Relaxed structures: ZrIrP

In ZrIrP, one P atom in 8 was replaced by B, S or Te. All runs used one cell of 24 atoms, in which the atoms and the lattice relaxed.

ZrIrP (Pnma), relaxed in HSE12s:
{"group": "Pnma", "cell": {"a": 6.489, "b": 3.805, "c": 7.33}, "sites": [["Ir", "4c", 0.1431, 0.25, 0.5639], ["P", "4c", 0.2385, 0.75, 0.3777], ["Zr", "4c", 0.0249, 0.25, 0.1779]]}

ZrIrP (Pnma), relaxed in HSE06:
{"group": "Pnma", "cell": {"a": 6.503, "b": 3.812, "c": 7.342}, "sites": [["Ir", "4c", 0.1432, 0.75, 0.5637], ["P", "4c", 0.2387, 0.25, 0.3777], ["Zr", "4c", 0.0249, 0.75, 0.1777]]}

B substituting for P in ZrIrP (Pnma), 1 in 8, relaxed in r2SCAN:
24
Lattice="-6.5078 3.8109 0.0086 6.5078 3.8109 -0.0086 0.0099 -3.8109 -7.3445" pbc="T T T"
Ir 4.197 0.953 -6.857
Ir -2.284 0.953 -6.829
P -4.829 0.953 -6.452
P 1.755 0.953 -6.426
Zr -0.171 -0.872 -6.021
Zr -0.171 2.777 -6.021
Zr -3.359 2.775 -4.967
Zr 3.149 2.941 -4.976
P 4.992 0.953 -4.569
B -1.527 0.953 -4.514
Ir 0.962 0.953 -4.113
Ir 0.939 4.764 -4.143
Ir -0.972 -0.897 -3.279
Ir -0.972 2.803 -3.279
P -4.973 2.853 -2.78
P 1.535 2.863 -2.788
Zr -3.059 0.953 -2.393
Zr 3.431 0.953 -2.369
Zr 0.145 0.953 -1.307
Zr 0.157 4.764 -1.312
P -1.718 2.859 -0.906
P 4.79 2.857 -0.914
Ir -4.203 2.865 -0.456
Ir 2.305 2.852 -0.464

B substituting for P in ZrIrP (Pnma), 1 in 8, relaxed in PBEsol:
24
Lattice="-6.4539 3.7872 0.0091 6.4539 3.7872 -0.0091 0.0104 -3.7872 -7.3125" pbc="T T T"
Ir -2.27 0.947 -6.797
Ir 4.163 0.947 -6.841
P -4.778 0.947 -6.415
P 1.735 0.947 -6.395
Zr -0.169 -0.877 -6.001
Zr -0.169 2.77 -6.001
Zr -3.336 2.773 -4.941
Zr 3.118 2.908 -4.95
P 4.95 0.947 -4.554
B -1.492 0.947 -4.511
Ir 0.941 0.947 -4.098
Ir 0.932 4.734 -4.119
Ir -0.962 -0.892 -3.265
Ir -0.962 2.786 -3.265
P -4.935 2.838 -2.76
P 1.519 2.843 -2.769
Zr -3.033 0.947 -2.383
Zr 3.4 0.947 -2.362
Zr 0.148 0.947 -1.296
Zr 0.156 4.734 -1.304
P -1.706 2.845 -0.905
P 4.748 2.836 -0.914
Ir 2.289 2.835 -0.456
Ir -4.164 2.846 -0.447

B substituting for P in ZrIrP (Pnma), 1 in 8, relaxed in HSE06:
24
Lattice="-6.4877 3.793 0.0056 6.4877 3.793 -0.0056 0.0065 -3.793 -7.3019" pbc="T T T"
Ir -2.294 0.948 -6.816
Ir 4.179 0.948 -6.829
P -4.818 0.948 -6.417
P 1.742 0.948 -6.389
Zr -0.17 -0.865 -5.983
Zr -0.17 2.761 -5.983
Zr -3.346 2.764 -4.942
Zr 3.141 2.925 -4.948
B -1.552 0.948 -4.479
P 4.972 0.948 -4.541
Ir 0.964 0.948 -4.074
Ir 0.923 4.741 -4.115
Ir -0.96 -0.897 -3.255
Ir -0.96 2.794 -3.255
P -4.953 2.837 -2.77
P 1.535 2.853 -2.776
Zr -3.057 0.948 -2.382
Zr 3.416 0.948 -2.358
Zr 0.143 0.948 -1.297
Zr 0.155 4.741 -1.303
P -1.709 2.845 -0.898
P 4.779 2.844 -0.903
Ir 2.302 2.839 -0.457
Ir -4.185 2.851 -0.451

S substituting for P in ZrIrP (Pnma), 1 in 8, relaxed in r2SCAN:
24
Lattice="-6.5617 3.8232 -0.0556 6.5617 3.8232 0.0556 -0.0631 -3.8232 -7.3989" pbc="T T T"
Ir -2.483 0.956 -7.085
Ir 4.152 0.956 -6.918
P -4.938 0.956 -6.539
P 1.648 0.956 -6.453
Zr -0.246 -0.882 -6.035
Zr -0.246 2.793 -6.035
Zr -3.495 2.895 -5.073
Zr 3.067 2.84 -5.018
S -1.748 0.956 -4.785
P 4.984 0.956 -4.576
Ir 0.957 4.779 -4.18
Ir 1.055 0.956 -4.06
Ir -0.932 -0.996 -3.157
Ir -0.932 2.908 -3.157
P -5.002 2.844 -2.826
P 1.56 2.891 -2.77
Zr -3.082 0.956 -2.446
Zr 3.448 0.956 -2.379
Zr 0.16 0.956 -1.275
Zr 0.154 4.779 -1.299
P -1.721 2.855 -0.892
P 4.841 2.88 -0.837
Ir -4.259 2.833 -0.524
Ir 2.303 2.902 -0.469

S substituting for P in ZrIrP (Pnma), 1 in 8, relaxed in PBEsol:
24
Lattice="-6.4996 3.7949 -0.0377 6.4996 3.7949 0.0377 -0.0427 -3.7949 -7.3583" pbc="T T T"
Ir -2.417 0.949 -7.002
Ir 4.132 0.949 -6.882
P -4.867 0.949 -6.483
P 1.659 0.949 -6.425
Zr -0.224 -0.891 -6.023
Zr -0.224 2.789 -6.023
Zr 3.056 2.832 -4.982
Zr -3.444 2.861 -5.02
S -1.677 0.949 -4.686
P 4.945 0.949 -4.565
Ir 0.933 4.744 -4.151
Ir 1.013 0.949 -4.069
Ir -0.925 -0.962 -3.18
Ir -0.925 2.86 -3.18
P -4.95 2.831 -2.795
P 1.549 2.862 -2.757
Zr -3.066 0.949 -2.415
Zr 3.416 0.949 -2.371
Zr 0.164 0.949 -1.273
Zr 0.156 4.744 -1.3
P -1.705 2.835 -0.901
P 4.795 2.857 -0.863
Ir -4.203 2.823 -0.496
Ir 2.296 2.869 -0.458

S substituting for P in ZrIrP (Pnma), 1 in 8, relaxed in HSE06:
24
Lattice="-6.5238 3.8027 -0.0291 6.5238 3.8027 0.0291 -0.0334 -3.8027 -7.3494" pbc="T T T"
Ir -2.406 0.951 -6.968
Ir 4.156 0.951 -6.87
P -4.877 0.951 -6.472
P 1.657 0.951 -6.433
Zr -0.205 -0.912 -6.02
Zr -0.205 2.813 -6.02
Zr 3.07 2.828 -4.984
Zr -3.454 2.876 -5.013
S -1.695 0.951 -4.666
P 4.957 0.951 -4.558
Ir 0.945 4.753 -4.152
Ir 1.014 0.951 -4.09
Ir -0.927 -0.964 -3.17
Ir -0.927 2.865 -3.17
P -4.958 2.841 -2.791
P 1.565 2.863 -2.762
Zr -3.084 0.951 -2.396
Zr 3.426 0.951 -2.362
Zr 0.166 0.951 -1.277
Zr 0.157 4.753 -1.305
P -1.7 2.841 -0.892
P 4.824 2.863 -0.863
Ir -4.211 2.83 -0.494
Ir 2.313 2.874 -0.464

Te substituting for P in ZrIrP (Pnma), 1 in 8, relaxed in r2SCAN:
24
Lattice="-6.5933 3.8725 -0.0265 6.5933 3.8725 0.0265 -0.0299 -3.8725 -7.4564" pbc="T T T"
Ir -2.457 0.968 -7.155
Ir 4.201 0.968 -6.998
P -4.854 0.968 -6.558
P 1.652 0.968 -6.552
Zr -0.162 -1.054 -6.156
Zr -0.162 2.991 -6.156
Zr 3.048 2.804 -5.07
Zr -3.546 3.005 -5.097
Te -1.601 0.968 -4.683
P 5 0.968 -4.633
Ir 1.014 0.968 -4.159
Ir 0.964 4.841 -4.206
Ir -0.914 -1.076 -3.154
Ir -0.914 3.012 -3.154
P -5.023 2.892 -2.826
P 1.571 2.917 -2.8
Zr 3.448 0.968 -2.406
Zr -3.189 0.968 -2.35
Zr 0.175 0.968 -1.313
Zr 0.173 4.841 -1.295
P -1.709 2.895 -0.895
P 4.884 2.914 -0.869
Ir -4.275 2.885 -0.509
Ir 2.318 2.924 -0.483

Te substituting for P in ZrIrP (Pnma), 1 in 8, relaxed in PBEsol:
24
Lattice="-6.5339 3.8482 -0.0266 6.5339 3.8482 0.0266 -0.0299 -3.8482 -7.4247" pbc="T T T"
Ir -2.431 0.962 -7.123
Ir 4.16 0.962 -6.974
P -4.813 0.962 -6.528
P 1.643 0.962 -6.519
Zr -0.167 -1.042 -6.132
Zr -0.167 2.966 -6.132
Zr -3.511 2.985 -5.071
Zr 3.022 2.788 -5.045
Te -1.592 0.962 -4.666
P 4.962 0.962 -4.617
Ir 0.953 4.81 -4.179
Ir 0.996 0.962 -4.134
Ir -0.905 -1.066 -3.152
Ir -0.905 2.99 -3.152
P -4.979 2.874 -2.81
P 1.555 2.899 -2.784
Zr 3.419 0.962 -2.4
Zr -3.155 0.962 -2.347
Zr 0.174 0.962 -1.304
Zr 0.173 4.81 -1.286
P -1.701 2.876 -0.899
P 4.833 2.897 -0.872
Ir -4.229 2.868 -0.5
Ir 2.305 2.904 -0.474

Te substituting for P in ZrIrP (Pnma), 1 in 8, relaxed in HSE12s:
24
Lattice="-6.5479 3.848 -0.0249 6.5479 3.848 0.0249 -0.0281 -3.848 -7.4081" pbc="T T T"
Ir -2.439 0.962 -7.091
Ir 4.17 0.962 -6.946
P -4.824 0.962 -6.519
P 1.639 0.962 -6.512
Zr -0.16 -1.044 -6.118
Zr -0.16 2.968 -6.118
Zr -3.517 2.981 -5.062
Zr 3.031 2.791 -5.038
Te -1.589 0.962 -4.646
P 4.961 0.962 -4.602
Ir 0.948 4.81 -4.184
Ir 1 0.962 -4.144
Ir -0.904 -1.063 -3.14
Ir -0.904 2.987 -3.14
P -4.984 2.875 -2.807
P 1.564 2.897 -2.782
Zr 3.423 0.962 -2.383
Zr -3.167 0.962 -2.33
Zr 0.171 0.962 -1.309
Zr 0.169 4.81 -1.291
P -1.693 2.878 -0.889
P 4.854 2.894 -0.864
Ir -4.237 2.867 -0.503
Ir 2.311 2.905 -0.478

Te substituting for P in ZrIrP (Pnma), 1 in 8, relaxed in HSE06:
24
Lattice="-6.5609 3.8545 -0.0255 6.5609 3.8545 0.0255 -0.0288 -3.8545 -7.4192" pbc="T T T"
Ir -2.444 0.964 -7.104
Ir 4.179 0.964 -6.957
P -4.836 0.964 -6.529
P 1.64 0.964 -6.521
Zr -0.161 -1.047 -6.127
Zr -0.161 2.974 -6.127
Zr -3.524 2.987 -5.069
Zr 3.037 2.795 -5.044
Te -1.597 0.964 -4.655
P 4.97 0.964 -4.607
Ir 0.952 4.818 -4.188
Ir 0.998 0.964 -4.149
Ir -0.905 -1.064 -3.147
Ir -0.905 2.991 -3.147
P -4.993 2.88 -2.812
P 1.568 2.902 -2.786
Zr 3.429 0.964 -2.389
Zr -3.174 0.964 -2.335
Zr 0.171 0.964 -1.31
Zr 0.169 4.818 -1.292
P -1.696 2.882 -0.892
P 4.865 2.9 -0.866
Ir -4.246 2.872 -0.502
Ir 2.315 2.91 -0.476
